Relaxed structures from a DFT study of tricarbonyl(1,3-cyclohexadiene)ruthenium adsorbed on Ru(0001), with a quarter layer of O in hcp hollows (2×2)

They can include metastable forms and reference structures, such as a clean host or a free molecule. Learned potentials proposed many of the starting structures, and made any amorphous part.

A slab (C9H8O7Ru65), relaxed in r2SCAN+rVV10 with the first 32 atoms held:
89
Lattice="10.788 0 0 -5.394 9.3427 0 0 0 28" pbc="T T F"
Ru 0 1.557 5
Ru 2.697 1.557 5
Ru 5.394 1.557 5
Ru 8.091 1.557 5
Ru -1.349 3.893 5
Ru 1.349 3.893 5
Ru 4.045 3.893 5
Ru 6.743 3.893 5
Ru -2.697 6.229 5
Ru 0 6.229 5
Ru 2.697 6.229 5
Ru 5.394 6.229 5
Ru -4.045 8.564 5
Ru -1.349 8.564 5
Ru 1.349 8.564 5
Ru 4.045 8.564 5
Ru 1.349 0.779 7.126
Ru 4.045 0.779 7.126
Ru 6.743 0.779 7.126
Ru 9.44 0.779 7.126
Ru 0 3.114 7.126
Ru 2.697 3.114 7.126
Ru 5.394 3.114 7.126
Ru 8.091 3.114 7.126
Ru -1.349 5.45 7.126
Ru 1.349 5.45 7.126
Ru 4.045 5.45 7.126
Ru 6.743 5.45 7.126
Ru -2.697 7.786 7.126
Ru 0 7.786 7.126
Ru 2.697 7.786 7.126
Ru 5.394 7.786 7.126
Ru 0.007 1.554 9.204
Ru 5.396 1.563 9.224
Ru -2.704 6.222 9.229
Ru 2.708 6.222 9.222
Ru 2.703 1.53 9.255
Ru 8.095 1.527 9.252
Ru -1.32 3.905 9.253
Ru 1.325 3.909 9.251
Ru 4.097 3.915 9.286
Ru 6.696 3.921 9.281
Ru 0.006 6.198 9.251
Ru 5.402 6.175 9.283
Ru -4.018 8.574 9.256
Ru -1.372 8.579 9.251
Ru 1.378 8.575 9.251
Ru 4.02 8.578 9.251
Ru 0 7.786 11.243
Ru 1.433 0.73 11.338
Ru 3.978 0.711 11.335
Ru 6.819 0.708 11.336
Ru 9.364 0.735 11.331
Ru 2.662 3.095 11.269
Ru 8.127 3.091 11.269
Ru 0.001 3.204 11.333
Ru -1.246 5.423 11.338
Ru 1.258 5.424 11.336
Ru 5.391 7.83 11.269
Ru -2.668 7.883 11.338
Ru 2.674 7.881 11.336
Ru 5.389 3.114 11.541
Ru 4.046 5.445 11.538
Ru 6.757 5.459 11.561
O 0.008 1.555 12.468
O 5.402 1.336 12.553
O -2.484 6.346 12.564
O 2.512 6.34 12.555
C 3.814 3.745 13.03
C 6.963 3.783 12.956
C 5.408 6.472 12.96
O 2.794 3.162 13.408
O 7.949 3.18 13.409
O 5.373 7.628 13.409
Ru 5.369 4.654 13.783
H 3.621 6.356 15.245
H 6.112 2.332 15.252
C 5.561 3.235 15.502
C 4.184 5.462 15.5
H 3.669 2.266 15.626
H 2.461 4.218 15.667
C 6.327 4.413 15.725
H 7.41 4.417 15.736
C 5.581 5.623 15.722
H 6.068 6.59 15.732
C 4.219 3.043 16.158
C 3.418 4.352 16.172
H 4.381 2.668 17.176
H 3.19 4.664 17.198

A slab (C9H8O7Ru65), relaxed in r2SCAN+rVV10 with the first 32 atoms held:
89
Lattice="10.788 0 0 -5.394 9.3427 0 0 0 28" pbc="T T F"
Ru 0 1.557 5
Ru 2.697 1.557 5
Ru 5.394 1.557 5
Ru 8.091 1.557 5
Ru -1.349 3.893 5
Ru 1.349 3.893 5
Ru 4.045 3.893 5
Ru 6.743 3.893 5
Ru -2.697 6.229 5
Ru 0 6.229 5
Ru 2.697 6.229 5
Ru 5.394 6.229 5
Ru -4.045 8.564 5
Ru -1.349 8.564 5
Ru 1.349 8.564 5
Ru 4.045 8.564 5
Ru 1.349 0.779 7.126
Ru 4.045 0.779 7.126
Ru 6.743 0.779 7.126
Ru 9.44 0.779 7.126
Ru 0 3.114 7.126
Ru 2.697 3.114 7.126
Ru 5.394 3.114 7.126
Ru 8.091 3.114 7.126
Ru -1.349 5.45 7.126
Ru 1.349 5.45 7.126
Ru 4.045 5.45 7.126
Ru 6.743 5.45 7.126
Ru -2.697 7.786 7.126
Ru 0 7.786 7.126
Ru 2.697 7.786 7.126
Ru 5.394 7.786 7.126
Ru 0.022 1.545 9.242
Ru 5.4 1.553 9.219
Ru 6.72 3.907 9.249
Ru -2.69 6.226 9.219
Ru 2.701 6.227 9.21
Ru 2.701 1.506 9.275
Ru 8.096 1.524 9.254
Ru -1.317 3.906 9.254
Ru 1.321 3.91 9.252
Ru 4.072 3.905 9.254
Ru 0.005 6.206 9.264
Ru 5.397 6.2 9.254
Ru -3.999 8.587 9.275
Ru -1.389 8.588 9.274
Ru 1.371 8.572 9.265
Ru 4.017 8.58 9.253
Ru 8.093 3.114 11.246
Ru 6.834 0.728 11.346
Ru 9.346 0.753 11.346
Ru -0.024 3.209 11.346
Ru 2.698 3.158 11.265
Ru 5.42 3.215 11.329
Ru -1.259 5.397 11.346
Ru 1.268 5.419 11.349
Ru 4.13 5.402 11.338
Ru 6.67 5.379 11.329
Ru -0.014 7.794 11.265
Ru 5.358 7.764 11.266
Ru 2.684 7.871 11.35
Ru 4.041 0.763 11.467
Ru -2.684 7.799 11.468
Ru 1.375 0.764 11.559
O 5.546 1.643 12.525
O -2.693 6.056 12.526
O 2.714 6.219 12.483
O -0.167 1.655 12.563
C 2.821 1.743 12.938
C -4.14 8.365 12.937
O 2.83 2.905 13.381
O 5.647 7.775 13.381
Ru -2.637 9.312 13.87
H -1.001 6.927 13.97
H 0.249 9.149 13.989
C -1.276 7.718 14.656
C -0.574 8.964 14.668
C 1.467 0.707 15.055
H 4.654 1.64 15.343
H -3.097 6.807 15.303
C 4.278 0.631 15.482
C -2.43 7.65 15.458
O 0.685 1.156 15.752
C 3.728 0.28 16.844
C -2.428 8.283 16.829
H 3.09 1.087 17.208
H -3.453 8.414 17.18
H 4.575 0.229 17.537
H -1.961 7.572 17.519

A slab (C9H8O7Ru65), relaxed in r2SCAN+rVV10 with the first 32 atoms held:
89
Lattice="10.788 0 0 -5.394 9.3427 0 0 0 28" pbc="T T F"
Ru 0 1.557 5
Ru 2.697 1.557 5
Ru 5.394 1.557 5
Ru 8.091 1.557 5
Ru -1.349 3.893 5
Ru 1.349 3.893 5
Ru 4.045 3.893 5
Ru 6.743 3.893 5
Ru -2.697 6.229 5
Ru 0 6.229 5
Ru 2.697 6.229 5
Ru 5.394 6.229 5
Ru -4.045 8.564 5
Ru -1.349 8.564 5
Ru 1.349 8.564 5
Ru 4.045 8.564 5
Ru 1.349 0.779 7.126
Ru 4.045 0.779 7.126
Ru 6.743 0.779 7.126
Ru 9.44 0.779 7.126
Ru 0 3.114 7.126
Ru 2.697 3.114 7.126
Ru 5.394 3.114 7.126
Ru 8.091 3.114 7.126
Ru -1.349 5.45 7.126
Ru 1.349 5.45 7.126
Ru 4.045 5.45 7.126
Ru 6.743 5.45 7.126
Ru -2.697 7.786 7.126
Ru 0 7.786 7.126
Ru 2.697 7.786 7.126
Ru 5.394 7.786 7.126
Ru 0.004 1.558 9.207
Ru 5.406 1.552 9.197
Ru -2.691 6.217 9.219
Ru 2.697 6.224 9.211
Ru 2.704 1.535 9.264
Ru 8.093 1.529 9.263
Ru -1.322 3.905 9.253
Ru 1.329 3.9 9.27
Ru 4.082 3.901 9.28
Ru 6.71 3.913 9.263
Ru 0.004 6.194 9.263
Ru 5.406 6.191 9.275
Ru -4.018 8.575 9.257
Ru -1.371 8.578 9.255
Ru 1.373 8.576 9.261
Ru 4.022 8.579 9.259
Ru 1.45 0.734 11.343
Ru 3.965 0.734 11.339
Ru 6.812 0.718 11.346
Ru 9.373 0.722 11.345
Ru 2.704 3.119 11.274
Ru 1.262 5.404 11.348
Ru 0.001 7.78 11.251
Ru 5.391 7.819 11.271
Ru -2.674 7.883 11.336
Ru 2.67 7.883 11.336
Ru 8.099 3.095 11.386
Ru 0.016 3.2 11.357
Ru 5.396 3.18 11.393
Ru -1.261 5.41 11.354
Ru 4.072 5.422 11.45
Ru 6.689 5.402 11.481
O 0.044 1.524 12.477
O 5.384 1.468 12.491
O -2.584 6.303 12.511
O 2.566 6.302 12.523
C 5.306 6.377 13.008
C 8.28 2.619 13.199
O 5.321 7.545 13.4
Ru 5.336 4.556 13.709
H 3.353 2.459 13.919
O 8.412 2.272 14.292
H 2.582 4.864 14.358
C 3.894 3.119 14.592
C 6.971 4.828 14.601
H 5.616 1.862 14.789
C 3.455 4.451 14.849
C 5.146 2.77 15.149
O -2.885 5.076 15.22
C 4.334 5.244 15.624
H 4.136 6.312 15.654
C 5.499 3.213 16.547
H 6.575 3.114 16.699
C 5.032 4.653 16.822
H 5.875 5.285 17.107
H 5.027 2.513 17.245
H 4.334 4.679 17.666

A slab (C9H8O7Ru65), relaxed in rev-vdW-DF2 with the first 32 atoms held:
89
Lattice="10.8452 0 0 -5.4226 9.3922 0 0 0 28.1484" pbc="T T F"
Ru 0 1.565 5.027
Ru 2.711 1.565 5.027
Ru 5.423 1.565 5.027
Ru 8.134 1.565 5.027
Ru -1.356 3.914 5.027
Ru 1.356 3.914 5.027
Ru 4.066 3.914 5.027
Ru 6.779 3.914 5.027
Ru -2.711 6.262 5.027
Ru 0 6.262 5.027
Ru 2.711 6.262 5.027
Ru 5.423 6.262 5.027
Ru -4.066 8.609 5.027
Ru -1.356 8.609 5.027
Ru 1.356 8.609 5.027
Ru 4.066 8.609 5.027
Ru 1.356 0.783 7.164
Ru 4.066 0.783 7.164
Ru 6.779 0.783 7.164
Ru 9.49 0.783 7.164
Ru 0 3.131 7.164
Ru 2.711 3.131 7.164
Ru 5.423 3.131 7.164
Ru 8.134 3.131 7.164
Ru -1.356 5.479 7.164
Ru 1.356 5.479 7.164
Ru 4.066 5.479 7.164
Ru 6.779 5.479 7.164
Ru -2.711 7.827 7.164
Ru 0 7.827 7.164
Ru 2.711 7.827 7.164
Ru 5.423 7.827 7.164
Ru 2.717 1.539 9.303
Ru 8.138 1.536 9.299
Ru 0.006 1.562 9.252
Ru 5.425 1.572 9.274
Ru -1.329 3.926 9.301
Ru 1.333 3.928 9.299
Ru 4.117 3.935 9.334
Ru 6.733 3.941 9.331
Ru 0.006 6.232 9.298
Ru 5.43 6.21 9.331
Ru -2.718 6.255 9.279
Ru 2.723 6.255 9.272
Ru -4.041 8.619 9.303
Ru -1.379 8.623 9.299
Ru 1.384 8.62 9.298
Ru 4.043 8.623 9.299
Ru 2.675 3.11 11.329
Ru 8.173 3.106 11.331
Ru 0.001 7.827 11.304
Ru 5.42 7.873 11.33
Ru 1.439 0.735 11.396
Ru 4.001 0.717 11.395
Ru 6.852 0.713 11.395
Ru 9.416 0.74 11.39
Ru 0.001 3.218 11.391
Ru -1.255 5.453 11.398
Ru 1.268 5.455 11.395
Ru -2.683 7.921 11.397
Ru 2.688 7.919 11.396
Ru 5.418 3.128 11.6
Ru 4.066 5.475 11.598
Ru 6.795 5.488 11.619
O 0.008 1.563 12.535
O 5.43 1.342 12.622
O -2.498 6.379 12.633
O 2.524 6.374 12.625
C 6.998 3.798 13.017
C 5.444 6.501 13.017
C 3.834 3.775 13.082
O 2.811 3.186 13.475
O 7.991 3.194 13.478
O 5.415 7.664 13.477
Ru 5.401 4.678 13.847
H 6.02 2.306 15.317
H 3.729 6.471 15.316
C 5.517 3.244 15.575
C 4.252 5.543 15.573
H 3.58 2.348 15.745
H 2.467 4.369 15.705
H 7.438 4.333 15.811
C 6.348 4.385 15.794
C 5.66 5.634 15.796
H 6.198 6.583 15.812
C 3.425 4.468 16.235
C 4.173 3.124 16.251
H 4.333 2.77 17.286
H 3.178 4.799 17.261

A slab (C9H8O7Ru65), relaxed in vdW-DF2 with the first 32 atoms held:
89
Lattice="11.1785 0 0 -5.5893 9.6809 0 0 0 29.0136" pbc="T T F"
Ru 0 1.613 5.181
Ru 2.795 1.613 5.181
Ru 5.589 1.613 5.181
Ru 8.384 1.613 5.181
Ru -1.398 4.034 5.181
Ru 1.398 4.034 5.181
Ru 4.191 4.034 5.181
Ru 6.987 4.034 5.181
Ru -2.795 6.455 5.181
Ru 0 6.455 5.181
Ru 2.795 6.455 5.181
Ru 5.589 6.455 5.181
Ru -4.191 8.874 5.181
Ru -1.398 8.874 5.181
Ru 1.398 8.874 5.181
Ru 4.191 8.874 5.181
Ru 1.398 0.807 7.384
Ru 4.191 0.807 7.384
Ru 6.987 0.807 7.384
Ru 9.782 0.807 7.384
Ru 0 3.227 7.384
Ru 2.795 3.227 7.384
Ru 5.589 3.227 7.384
Ru 8.384 3.227 7.384
Ru -1.398 5.647 7.384
Ru 1.398 5.647 7.384
Ru 4.191 5.647 7.384
Ru 6.987 5.647 7.384
Ru -2.795 8.068 7.384
Ru 0 8.068 7.384
Ru 2.795 8.068 7.384
Ru 5.589 8.068 7.384
Ru 0.007 1.611 9.529
Ru 2.799 1.582 9.592
Ru 5.592 1.625 9.556
Ru 8.391 1.579 9.588
Ru -1.364 4.047 9.59
Ru 1.368 4.049 9.588
Ru 4.25 4.058 9.624
Ru 6.937 4.065 9.615
Ru -2.806 6.445 9.563
Ru 0.007 6.418 9.582
Ru 2.809 6.446 9.555
Ru 5.599 6.396 9.618
Ru -4.161 8.888 9.593
Ru -1.425 8.892 9.581
Ru 1.432 8.888 9.582
Ru 4.164 8.894 9.586
Ru 0.002 8.068 11.635
Ru 4.114 0.73 11.745
Ru 7.076 0.726 11.746
Ru 9.693 0.756 11.745
Ru 2.762 3.21 11.665
Ru 8.419 3.205 11.666
Ru 0 3.332 11.747
Ru -1.279 5.617 11.749
Ru 1.295 5.616 11.745
Ru 5.586 8.11 11.663
Ru -2.761 8.179 11.749
Ru 2.77 8.178 11.746
Ru 1.496 0.75 11.751
Ru 4.208 5.634 11.946
Ru 5.581 3.24 11.957
Ru 6.994 5.652 11.996
O 0.009 1.611 12.874
O 5.601 1.385 12.961
O -2.565 6.58 12.979
O 2.608 6.567 12.961
C 7.196 3.945 13.462
C 5.613 6.678 13.467
C 3.962 3.873 13.577
O 2.94 3.29 13.923
O 8.182 3.338 13.905
O 5.575 7.836 13.905
Ru 5.553 4.818 14.321
H 6.328 2.478 15.92
H 3.783 6.546 15.908
C 5.769 3.38 16.146
C 4.35 5.651 16.14
H 3.858 2.408 16.25
H 2.63 4.372 16.281
C 6.513 4.581 16.344
C 5.755 5.794 16.34
H 7.595 4.598 16.36
H 6.245 6.759 16.354
C 4.402 3.188 16.785
C 3.582 4.511 16.794
H 4.549 2.82 17.808
H 3.342 4.806 17.824
